Relaxed structures: Pm-3m LaZn(100) on P212121 Ag2SiO3(001)

7 cells of LaZn(100) on 3 of Ag2SiO3(001), with [012] along [110]; the film is strained by +2.4% and −4.5% in the plane and +1.6% along its normal. The learned potential PET-MAD placed the film on the substrate, for up to three pairs of terminations. DFT then relaxed up to 6 Å on each side of the interface, with the rest of the substrate held and the rest of the film rigid, and the same atoms of each slab alone.

The interface (60 Ag, 28 La, 90 O, 30 Si and 28 Zn atoms), relaxed in r2SCAN+rVV10:
236
Lattice="4.551 6.9975 0 -9.102 6.9975 0 0 0 53.76" pbc="T T F"
Ag -2.323 3.841 7.324
Ag 2.228 3.841 7.324
O -3.694 5.483 7.309
O 0.857 5.483 7.309
Ag -2.322 10.839 7.324
O -3.694 12.48 7.309
Si -4.275 5.887 8.72
Si 0.276 5.887 8.72
Si -4.275 12.885 8.72
Ag 0.026 2.423 8.781
Ag -4.525 9.421 8.781
Ag 0.026 9.421 8.781
O -4.995 7.309 8.933
O -0.444 7.309 8.933
O 4.107 7.309 8.933
O -5.392 4.683 9.114
O -0.841 4.683 9.114
O -5.392 11.68 9.114
O -2.685 3.052 9.988
O 1.866 3.052 9.988
O -3.143 5.716 9.969
O 1.408 5.716 9.969
O -2.685 10.05 9.988
O -3.143 12.713 9.969
Si -2.054 4.51 10.225
Si 2.497 4.51 10.225
Si -2.054 11.508 10.225
Ag -6.361 7.864 10.604
Ag -1.81 7.864 10.604
Ag 2.741 7.864 10.604
O -5.914 4.656 11.692
O -1.363 4.656 11.692
O -5.914 11.653 11.692
Ag 0.061 2.832 11.787
Ag -4.49 9.829 11.787
Ag 0.061 9.829 11.787
Ag -4.591 6.362 12.254
Ag -0.04 6.362 12.254
Ag -4.591 13.36 12.254
O -7.722 8.077 12.422
O -3.171 8.077 12.422
O 1.38 8.077 12.422
Ag -2.722 4.428 13.364
Ag 1.829 4.428 13.364
Ag -2.722 11.425 13.364
Si -7.058 7.981 13.903
Si -2.507 7.981 13.903
Si 2.044 7.981 13.903
O -1.375 2.179 14.021
O -5.926 9.176 14.021
O -1.375 9.176 14.021
O -6.412 6.538 14.172
O -1.861 6.538 14.172
O 2.69 6.538 14.172
O -4.137 3.958 14.895
O 0.414 3.958 14.895
O -4.137 10.956 14.895
O -8.202 8.318 15.045
O -3.651 8.318 15.045
O 0.9 8.318 15.045
Si -0.231 2.515 15.163
Si -4.782 9.513 15.163
Si -0.231 9.513 15.163
Ag -4.997 6.069 15.702
Ag -0.446 6.069 15.702
Ag -4.997 13.066 15.702
O -0.928 2.427 16.632
O -5.479 9.425 16.632
O -0.928 9.425 16.632
Ag -2.374 4.162 16.735
Ag 2.177 4.162 16.735
Ag -2.374 11.16 16.735
Ag -6.728 7.661 17.307
Ag -2.177 7.661 17.307
Ag 2.374 7.661 17.307
O -3.623 5.926 17.41
O 0.928 5.926 17.41
O -3.623 12.924 17.41
Ag 0.446 2.57 18.34
Ag -4.105 9.567 18.34
Ag 0.446 9.567 18.34
Si -4.32 6.014 18.879
Si 0.231 6.014 18.879
Si -4.32 13.012 18.879
O -5.451 4.819 18.998
O -0.9 4.819 18.998
O -5.451 11.816 18.998
O -0.414 0.459 19.148
O -4.965 7.457 19.148
O -0.414 7.457 19.148
O -2.69 3.039 19.871
O 1.861 3.039 19.871
O -2.69 10.037 19.871
O -3.176 5.678 20.021
O 1.375 5.678 20.021
O -3.176 12.675 20.021
Si -2.044 4.482 20.14
Si 2.507 4.482 20.14
Si -2.044 11.48 20.14
Ag -6.38 7.926 20.679
Ag -1.829 7.926 20.679
Ag 2.722 7.926 20.679
O -5.899 4.57 21.608
O -1.348 4.57 21.608
O -5.899 11.568 21.608
Ag 0.098 2.836 21.711
Ag -4.453 9.833 21.711
Ag 0.098 9.833 21.711
Ag -4.649 6.334 22.284
Ag -0.098 6.334 22.284
Ag -4.649 13.332 22.284
O -7.754 8.069 22.387
O -3.203 8.069 22.387
O 1.348 8.069 22.387
Ag -2.722 4.428 23.317
Ag 1.829 4.428 23.317
Ag -2.722 11.425 23.317
Si -7.058 7.981 23.856
Si -2.507 7.981 23.856
Si 2.044 7.981 23.856
O -1.375 2.179 23.974
O -5.926 9.176 23.974
O -1.375 9.176 23.974
O -6.412 6.538 24.124
O -1.861 6.538 24.124
O 2.69 6.538 24.124
O -4.137 3.958 24.847
O 0.414 3.958 24.847
O -4.137 10.956 24.847
O -8.202 8.318 24.997
O -3.651 8.318 24.997
O 0.9 8.318 24.997
Si -0.231 2.515 25.116
Si -4.782 9.513 25.116
Si -0.231 9.513 25.116
Ag -4.997 6.069 25.655
Ag -0.446 6.069 25.655
Ag -4.997 13.066 25.655
O -0.903 2.451 26.594
Ag -2.395 4.101 26.619
O -5.414 9.44 26.621
O -0.941 9.457 26.582
Ag 2.21 4.096 26.678
Ag -2.419 11.112 26.769
Ag -2.285 7.647 27.201
Ag -6.705 7.66 27.229
Ag 2.421 7.676 27.22
O 1.023 5.894 27.266
O -3.721 5.742 27.36
O -3.622 12.882 27.421
Ag 0.47 9.52 28.337
Ag 0.501 2.491 28.35
Ag -4.06 9.516 28.602
Si 0.294 6.103 28.692
Si -4.363 5.968 28.82
O -0.537 7.455 28.848
O -0.75 4.825 28.901
Si -4.287 13.097 28.889
O -5.019 7.408 29.05
O -0.516 0.484 29.056
O -5.326 11.821 29.168
O -5.414 4.75 29.259
O -2.675 3.208 29.909
O -3.101 5.752 29.888
O 1.44 5.939 29.873
O 1.63 3.344 30.033
Si -1.912 4.631 29.993
O -7.649 5.943 30.034
Si 2.496 4.705 30.148
O -2.907 10.339 30.447
Si -2.079 11.714 30.366
Ag -6.41 8.333 30.861
Ag -1.084 8.312 30.879
Ag -1.473 1.324 30.968
Ag -3.796 7.635 31.349
O -1.373 4.726 31.539
O 2.851 4.726 31.738
O -5.915 4.81 31.871
La -3.779 3.523 32.065
Ag 1.013 7.06 32.242
La 0.678 3.58 32.326
Ag -8.508 7.589 32.502
La -2.973 10.022 32.929
La -1.685 6.477 33.375
La -5.798 6.734 33.503
La -5.527 12.33 33.827
La 2.5 8.538 34.262
Zn 0.842 5.988 35.058
Zn -8.269 7.803 35.159
Zn -0.539 8.805 35.233
Zn -5.637 9.518 35.192
Zn -1.605 4.271 35.356
Zn -2.708 12.138 35.54
Zn -3.651 7.212 35.63
La -4.358 4.492 36.925
La 0.887 3.445 36.963
La -3.092 9.643 37.156
La -5.226 12.593 37.179
La 2.166 8.412 37.263
La -1.1 6.576 37.443
La -6.285 7.481 37.534
Zn 0.179 1.028 39.112
Zn -1.771 4.027 39.112
Zn 1.479 6.026 39.112
Zn -3.722 7.026 39.112
Zn -0.471 9.025 39.112
Zn -5.672 10.025 39.112
Zn -2.421 12.024 39.112
La 0.829 3.527 41.009
La -4.372 4.527 41.009
La -1.121 6.526 41.009
La -6.322 7.525 41.009
La 2.129 8.525 41.009
La -3.072 9.525 41.009
La -5.022 12.524 41.009
Zn 0.188 1.028 42.9
Zn -1.762 4.027 42.9
Zn 1.488 6.026 42.9
Zn -3.713 7.026 42.9
Zn -0.462 9.025 42.9
Zn -5.663 10.025 42.9
Zn -2.412 12.024 42.9
La 0.832 3.519 44.786
La -4.369 4.519 44.786
La -1.118 6.518 44.786
La -6.319 7.518 44.786
La 2.133 8.518 44.786
La -3.068 9.517 44.786
La -5.019 12.516 44.786
Zn 0.188 1.022 46.489
Zn -1.762 4.021 46.489
Zn 1.488 6.02 46.489
Zn -3.713 7.019 46.489
Zn -0.462 9.019 46.489
Zn -5.663 10.018 46.489
Zn -2.412 12.018 46.489

The strained slab of Pm-3m LaZn(100) alone (28 La and 28 Zn atoms), relaxed in r2SCAN+rVV10:
56
Lattice="4.551 6.9975 0 -9.102 6.9975 0 0 0 25.92" pbc="T T F"
La -4.368 4.628 6.547
La -6.326 7.628 6.55
La 2.13 8.628 6.548
La -3.07 9.627 6.55
La 0.829 3.629 6.55
La -1.121 6.628 6.555
La -5.018 12.626 6.55
Zn 0.175 1.131 8.23
Zn -1.77 4.125 8.23
Zn 1.484 6.127 8.226
Zn -3.726 7.126 8.226
Zn -0.469 9.13 8.229
Zn -5.671 10.127 8.226
Zn -2.415 12.124 8.229
La 0.831 3.63 10.164
La -4.37 4.629 10.165
La -1.12 6.626 10.161
La -6.324 7.628 10.163
La 2.13 8.625 10.165
La -3.07 9.624 10.163
La -5.018 12.623 10.164
Zn 0.18 1.129 12.005
Zn -1.77 4.128 12.005
Zn 1.48 6.127 12.005
Zn -3.721 7.127 12.005
Zn -0.47 9.126 12.005
Zn -5.671 10.126 12.005
Zn -2.421 12.125 12.005
La 0.83 3.628 13.902
La -4.371 4.628 13.902
La -1.12 6.627 13.902
La -6.321 7.627 13.902
La 2.13 8.626 13.902
La -3.071 9.626 13.902
La -5.021 12.625 13.902
Zn 0.189 1.129 15.793
Zn -1.761 4.128 15.793
Zn 1.489 6.128 15.793
Zn -3.712 7.127 15.793
Zn -0.461 9.127 15.793
Zn -5.662 10.126 15.793
Zn -2.412 12.126 15.793
La 0.833 3.621 17.679
La -4.368 4.62 17.679
La -1.117 6.62 17.679
La -6.318 7.619 17.679
La 2.134 8.619 17.679
La -3.067 9.618 17.679
La -5.018 12.617 17.679
Zn 0.189 1.123 19.382
Zn -1.761 4.122 19.382
Zn 1.489 6.121 19.382
Zn -3.712 7.121 19.382
Zn -0.461 9.12 19.382
Zn -5.662 10.12 19.382
Zn -2.412 12.119 19.382

The strained slab of Pm-3m LaZn(100) alone (28 La and 28 Zn atoms), relaxed in r2SCAN+rVV10:
56
Lattice="4.551 6.9975 0 -9.102 6.9975 0 0 0 26.88" pbc="T T F"
Zn 2.974 5.985 6.84
Zn -0.608 3.502 6.861
Zn 1.654 8.626 6.92
Zn -4.181 8.975 6.948
Zn -5.117 5.068 7.002
Zn -2.644 6.528 7.007
Zn -6.649 7.428 6.957
La -3.503 12.01 8.529
La 0.453 6.067 8.639
La -1.358 9.137 8.551
La -6.694 10.157 8.616
La -0.696 1.105 8.864
La -2.738 4.061 8.918
La -4.694 7.089 9.12
Zn -5.529 4.505 10.629
Zn 3.051 5.582 10.577
Zn 1.084 8.485 10.608
Zn -3.912 9.688 10.606
Zn -0.066 3.633 10.665
Zn -1.927 6.681 10.651
Zn -7.337 7.562 10.708
La -0.79 1.094 12.539
La -2.741 4.093 12.539
La 0.51 6.093 12.539
La -4.691 7.092 12.539
La -1.441 9.092 12.539
La -6.642 10.091 12.539
La -3.391 12.091 12.539
Zn -0.14 3.594 14.436
Zn -5.341 4.593 14.436
Zn 3.11 5.593 14.436
Zn -2.091 6.593 14.436
Zn -7.292 7.592 14.436
Zn 1.16 8.592 14.436
Zn -4.041 9.591 14.436
La -0.791 1.092 16.263
La -2.742 4.09 16.263
La 0.509 6.09 16.263
La -4.692 7.09 16.263
La -1.441 9.089 16.263
La -6.643 10.088 16.263
La -3.392 12.088 16.263
Zn -0.139 3.589 18.218
Zn -5.34 4.589 18.218
Zn 3.112 5.588 18.218
Zn -2.089 6.588 18.218
Zn -7.29 7.588 18.218
Zn 1.162 8.587 18.218
Zn -4.039 9.587 18.218
La -0.793 1.086 19.918
La -2.743 4.085 19.918
La 0.508 6.084 19.918
La -4.694 7.083 19.918
La -1.443 9.083 19.918
La -6.644 10.082 19.918
La -3.393 12.082 19.918
